Relaxed structures from a DFT study of the gas-phase abstraction InF3 + H → InF2 + HF

They can include metastable forms and fragments. Learned potentials proposed many of the starting structures.

The products' complex (3 F, 1 H and 1 In atoms, doublet), relaxed in ωB97X-D3(BJ):
5
pbc="F F F"
In -0.571 -0.408 -0.911
F -0.399 1.298 -1.844
F -0.513 0.21 1.407
F 1.127 -0.882 0.121
H 0.356 -0.218 1.227
